Relaxed structures from a DFT study of As on Al's site in Al2O3 (R-3c)

They can include metastable forms, forms that only their symmetry keeps from distorting, and reference structures, such as a clean host or a free molecule. Many lattices were held, and may come from another functional. Learned potentials proposed many of the starting structures, and made any amorphous part.

A supercell with the defect (75 Al, 1 As and 114 O atoms, charge -3, net moment 1 μB), relaxed in HSE06:
190
Lattice="4.7596 10.9917 -4.3321 7.1393 -9.6178 -4.3321 -11.8989 -1.374 -4.3321" pbc="T T T"
Al -0.021 -0.007 -11.1
Al -0.02 -2.734 -10.598
Al -2.376 1.347 -10.589
Al 2.375 1.366 -10.598
O -3.113 -5.393 -9.758
O -0.906 -4.166 -9.821
O -3.096 -2.872 -9.78
O 1.644 -2.861 -9.751
O -0.711 -1.247 -9.791
O -3.328 0.001 -9.792
O 1.479 -0.002 -9.758
O -0.678 1.309 -9.847
O 4.025 -1.257 -9.749
O 6.198 0.007 -9.744
O 4.023 1.263 -9.749
O 1.656 2.84 -9.747
O -3.102 2.85 -9.746
O -0.926 4.126 -9.746
O -3.137 5.353 -9.732
Al -4.754 -5.491 -8.899
Al -0.003 -5.486 -8.919
Al 2.381 -1.376 -8.899
Al 7.149 -1.37 -8.909
Al -4.758 2.744 -8.898
Al -0.009 2.743 -8.92
Al 4.757 2.741 -8.905
Al -2.441 6.845 -8.898
Al -2.373 -1.365 -8.731
Al 9.518 0 -8.579
Al -2.381 -4.125 -8.464
Al -4.764 0.005 -8.465
Al 0.02 0.006 -8.483
Al -4.76 -8.242 -8.419
Al 2.378 -4.115 -8.416
Al 4.763 -0.004 -8.421
Al -2.384 4.11 -8.411
Al 2.372 4.092 -8.427
Al -4.767 8.254 -8.424
O -1.561 -2.725 -7.754
O -1.616 0.064 -7.838
O -3.946 -1.387 -7.747
O -3.821 -9.624 -7.6
O -1.663 -8.352 -7.584
O -6.415 -8.348 -7.59
O -4.035 -6.768 -7.581
O 0.723 -6.749 -7.577
O -6.22 -5.509 -7.584
O -1.462 -5.512 -7.596
O 3.3 -5.467 -7.552
O -4.042 -4.256 -7.606
O 0.736 -4.246 -7.59
O 5.499 -4.213 -7.582
O -6.4 -2.631 -7.58
O 3.13 -2.636 -7.589
O 7.864 -2.646 -7.579
O 0.952 -1.382 -7.609
O 5.682 -1.378 -7.591
O 10.448 -1.371 -7.617
O -6.423 -0.098 -7.595
O 3.121 -0.114 -7.578
O 7.868 -0.119 -7.614
O -4.046 1.515 -7.603
O 0.745 1.489 -7.599
O 5.489 1.492 -7.593
O 10.244 1.488 -7.617
O 3.304 2.734 -7.584
O -6.228 2.758 -7.579
O -1.455 2.757 -7.585
O 8.055 2.76 -7.577
O -4.042 4.023 -7.585
O 0.723 4.005 -7.58
O 5.482 4.007 -7.577
O -6.404 5.609 -7.595
O -1.674 5.594 -7.552
O 3.105 5.56 -7.584
O -3.854 6.87 -7.581
O -6.395 8.133 -7.587
O -1.681 8.124 -7.571
O -4.025 9.732 -7.581
O 0.91 6.837 -7.52
Al -4.652 -2.685 -6.77
Al -0.062 -2.75 -6.809
Al 9.524 -2.721 -6.758
Al -2.365 1.285 -6.786
Al 7.161 1.358 -6.758
Al -7.128 -6.883 -6.727
Al -2.393 -6.869 -6.739
Al 2.374 -6.854 -6.714
Al 4.773 -2.735 -6.727
Al -7.141 1.38 -6.741
Al 2.378 1.361 -6.739
Al -4.773 5.497 -6.732
Al -0.007 5.489 -6.72
Al 4.744 5.481 -6.731
Al -2.378 9.626 -6.733
Al 0.001 -5.5 -6.269
Al 4.778 -5.496 -6.254
Al -7.125 -1.388 -6.274
Al 7.165 -1.358 -6.258
Al 4.766 2.739 -6.262
Al -9.525 2.76 -6.267
Al -0.009 2.759 -6.276
Al -2.381 6.881 -6.256
Al 7.136 6.856 -6.251
Al 2.413 -9.618 -6.223
Al -4.775 -5.458 -6.243
Al 2.364 -1.411 -6.242
Al -4.732 2.744 -6.244
Al 2.366 6.896 -6.239
As -2.214 -1.15 -5.467
O 6.365 0.123 -5.485
O 4.014 -9.689 -5.395
O 1.64 -8.134 -5.396
O 6.439 -8.101 -5.385
O -0.917 -6.885 -5.423
O 3.844 -6.855 -5.403
O -3.113 -5.675 -5.412
O 1.655 -5.631 -5.404
O 6.427 -5.597 -5.417
O -5.631 -4.077 -5.403
O -0.718 -4.043 -5.428
O 4.087 -4.023 -5.401
O -3.518 -3.099 -5.382
O 1.617 -2.859 -5.406
O -8.079 -2.741 -5.409
O 6.226 -2.736 -5.415
O -0.277 -1.605 -5.392
O -10.241 -1.479 -5.404
O -5.497 -1.485 -5.423
O 4.037 -1.491 -5.412
O -7.878 0.108 -5.426
O 1.679 0.128 -5.414
O -3.38 0.487 -5.377
O -10.428 1.382 -5.42
O -5.753 1.417 -5.405
O -0.926 1.437 -5.412
O 3.843 1.377 -5.416
O -7.893 2.646 -5.415
O 1.655 2.642 -5.428
O 6.399 2.648 -5.421
O -3.103 2.785 -5.4
O -5.486 4.237 -5.415
O 4.03 4.221 -5.418
O -0.714 4.255 -5.409
O -3.312 5.534 -5.405
O 1.464 5.488 -5.401
O 6.216 5.481 -5.414
O 4.036 6.736 -5.414
O -0.741 6.76 -5.404
O 1.626 8.326 -5.408
O 6.419 8.344 -5.41
O 3.876 9.609 -5.413
Al 4.762 -8.247 -4.572
Al -2.374 -4.186 -4.576
Al 2.459 -4.176 -4.566
Al -9.52 0.003 -4.579
Al 0.007 0.032 -4.569
Al 4.771 -0.005 -4.581
Al 2.381 4.119 -4.577
Al -2.368 4.19 -4.566
Al 4.753 8.248 -4.581
Al -4.872 0.025 -4.542
Al 2.376 -6.889 -4.084
Al -4.813 -2.84 -4.123
Al 0.128 -2.806 -4.106
Al 4.783 -2.739 -4.073
Al -7.172 1.404 -4.096
Al 2.397 1.374 -4.097
Al -2.434 1.486 -4.103
Al 0.016 5.504 -4.088
Al 4.759 5.499 -4.09
O 3.309 -0.007 -3.252
O 3.113 2.865 -3.257
O 3.101 5.381 -3.264
O 3.123 -5.404 -3.246
O 0.957 -4.165 -3.231
O -1.573 -2.97 -3.242
O 3.138 -2.875 -3.218
O -4.154 -1.27 -3.238
O 0.745 -1.262 -3.2
O -6.265 0.029 -3.248
O -4.06 1.294 -3.18
O 0.771 1.281 -3.25
O -1.644 2.909 -3.235
O 0.924 4.118 -3.249
O -1.406 0.201 -3.13
Al -2.352 -1.343 -2.999
Al 2.386 -1.376 -2.395
Al 0.011 2.74 -2.401
Al -0.011 -0.008 -1.886
